Relaxed structures: Fm-3m K2SiF6(110) on Pnma YScO3(001)

1 cell of K2SiF6(110) on 1 of YScO3(001), with [1-10] along [100]; the film is strained by +2.2% and −0.2% in the plane and −0.4% along its normal. The learned potential PET-MAD placed the film on the substrate, for up to three pairs of terminations. DFT then relaxed up to 6 Å on each side of the interface, with the rest of the substrate held and the rest of the film rigid, and the same atoms of each slab alone.

The interface (42 F, 14 K, 42 O, 14 Sc, 7 Si and 14 Y atoms), relaxed in r2SCAN+rVV10:
133
Lattice="5.7148 0 0 0 7.8883 0 0 0 51.84" pbc="T T F"
O 2.092 0.181 6.606
O 2.09 3.762 6.603
O 0.326 5.915 6.872
Y 3.076 1.974 7.343
Sc 0.224 3.983 7.387
Y 2.609 5.918 7.374
Sc 0.224 7.848 7.392
O 5.346 1.972 7.639
O 4.062 4.486 8.459
O 4.067 7.343 8.461
O 1.082 4.363 9.15
O 1.086 7.458 9.149
O 2.532 1.971 9.417
Y 5.357 5.912 9.928
Sc 2.9 3.961 10.094
Sc 2.902 7.87 10.095
Y 0.382 1.973 10.205
O 3.196 5.916 10.796
O 4.611 0.572 11.134
O 4.612 3.376 11.134
O 1.756 0.532 11.767
O 1.756 3.413 11.767
O 0.326 5.916 12.09
Y 3.221 1.972 12.689
Sc 0 0 12.792
Sc 0 3.944 12.792
Y 2.494 5.916 12.894
O 5.389 1.972 13.494
O 3.959 4.476 13.817
O 3.959 7.357 13.817
O 1.102 4.476 14.475
O 1.102 7.357 14.475
O 2.531 1.972 14.798
Y 5.351 5.916 15.398
Sc 2.857 0 15.5
Sc 2.857 3.944 15.5
Y 0.364 1.972 15.603
O 3.183 5.916 16.202
O 4.613 0.532 16.526
O 4.613 3.413 16.526
O 1.756 0.532 17.183
O 1.756 3.413 17.183
O 0.326 5.916 17.507
Y 3.221 1.972 18.106
Sc 0 0 18.209
Sc 0 3.944 18.209
Y 2.494 5.916 18.311
O 5.389 1.972 18.911
O 3.959 4.476 19.234
O 3.959 7.357 19.234
O 1.108 4.5 19.877
O 1.108 7.332 19.877
O 2.546 1.972 20.225
Sc 2.834 3.947 20.894
Y 5.382 5.916 20.854
Sc 2.834 7.885 20.894
Y 0.376 1.972 21.043
O 3.209 5.916 21.6
O 4.601 0.528 21.909
O 4.601 3.416 21.91
O 1.643 0.54 22.536
O 1.644 3.405 22.537
O 0.332 5.916 23.093
Y 3.23 1.972 23.401
Sc 5.574 0.042 23.646
Sc 5.574 3.902 23.647
Y 2.625 5.916 23.685
O 5.415 1.972 24.294
O 3.666 4.11 24.371
O 3.666 7.723 24.37
F 0.623 4.711 25.714
F 0.622 7.121 25.71
F 2.622 5.916 26.158
Si 1.09 5.918 26.839
K 3.973 0.177 26.9
K 3.973 3.769 26.903
F 5.283 5.918 27.537
F 1.591 4.708 27.898
F 1.591 7.131 27.894
F 2.734 1.97 28.832
F 5.143 1.969 28.852
Si 3.921 1.968 30.03
F 3.929 0.279 30.054
F 3.93 3.657 30.058
K 1.044 0.084 30.157
K 1.045 3.849 30.157
F 2.714 1.967 31.241
F 5.11 1.967 31.26
F 2.26 5.91 31.671
F 5.561 5.91 31.67
K 3.911 3.958 32.874
F 1.053 4.228 32.875
Si 1.052 5.91 32.873
F 1.054 7.593 32.872
K 3.91 7.864 32.871
F 2.259 5.912 34.075
F 5.561 5.912 34.075
F 2.703 1.966 34.454
F 5.117 1.966 34.455
K 1.053 0.014 35.659
F 3.91 0.283 35.659
Si 3.91 1.966 35.657
F 3.911 3.649 35.656
K 1.052 3.92 35.656
F 2.704 1.968 36.86
F 5.116 1.968 36.859
F 2.26 5.91 37.24
F 5.561 5.91 37.239
K 3.911 3.958 38.443
F 1.053 4.228 38.443
Si 1.052 5.91 38.441
F 1.054 7.593 38.44
K 3.91 7.864 38.44
F 2.259 5.912 39.644
F 5.561 5.912 39.644
F 2.706 1.969 40.108
F 5.111 1.967 40.108
F 3.907 0.275 41.297
Si 3.908 1.968 41.299
F 3.908 3.66 41.297
K 1.05 3.944 41.264
K 1.052 7.879 41.262
F 2.717 1.968 42.512
F 5.098 1.967 42.513
F 2.243 5.913 42.846
F 5.571 5.914 42.844
K 3.908 4.08 44.017
F 1.049 4.219 44.039
F 1.049 7.609 44.033
K 3.907 7.748 44.011
Si 1.049 5.914 44.087
F 2.278 5.916 45.225
F 5.534 5.915 45.224

The strained slab of Fm-3m K2SiF6(110) alone (42 F, 14 K and 7 Si atoms), relaxed in r2SCAN+rVV10:
63
Lattice="5.7148 0 0 0 7.8883 0 0 0 33.6" pbc="T T F"
F 2.307 5.905 7.257
F 5.562 5.904 7.258
F 1.078 4.209 8.448
Si 1.077 5.904 8.391
K 3.935 4.074 8.452
F 1.077 7.599 8.451
K 3.935 7.734 8.453
F 2.274 5.903 9.637
F 5.596 5.903 9.638
F 2.742 1.958 9.959
F 5.13 1.958 9.96
F 3.936 0.266 11.172
Si 3.935 1.958 11.169
F 3.936 3.651 11.173
K 1.079 3.93 11.193
K 1.079 7.873 11.194
F 2.733 1.958 12.365
F 5.138 1.958 12.364
F 2.287 5.899 12.813
F 5.588 5.899 12.812
K 3.939 3.947 14.017
F 1.08 4.217 14.017
Si 1.08 5.9 14.015
F 1.081 7.582 14.014
K 3.938 7.853 14.014
F 2.287 5.901 15.217
F 5.589 5.901 15.218
F 2.731 1.955 15.597
F 5.145 1.955 15.598
K 1.081 0.003 16.802
F 3.938 0.273 16.802
Si 3.938 1.956 16.799
F 3.939 3.638 16.799
K 1.08 3.909 16.798
F 2.732 1.957 18.002
F 5.144 1.957 18.002
F 2.287 5.899 18.382
F 5.588 5.899 18.381
K 3.939 3.947 19.586
F 1.08 4.217 19.586
Si 1.08 5.9 19.584
F 1.081 7.582 19.583
K 3.938 7.853 19.582
F 2.287 5.901 20.786
F 5.589 5.901 20.787
F 2.734 1.958 21.25
F 5.139 1.957 21.251
F 3.935 0.265 22.44
Si 3.936 1.958 22.442
F 3.936 3.65 22.439
K 1.077 3.933 22.406
K 1.079 7.868 22.405
F 2.744 1.957 23.654
F 5.126 1.956 23.655
F 2.27 5.903 23.988
F 5.599 5.903 23.987
K 3.936 4.069 25.16
F 1.077 4.208 25.182
Si 1.077 5.904 25.23
F 1.077 7.599 25.175
K 3.935 7.738 25.153
F 2.305 5.905 26.368
F 5.561 5.904 26.366
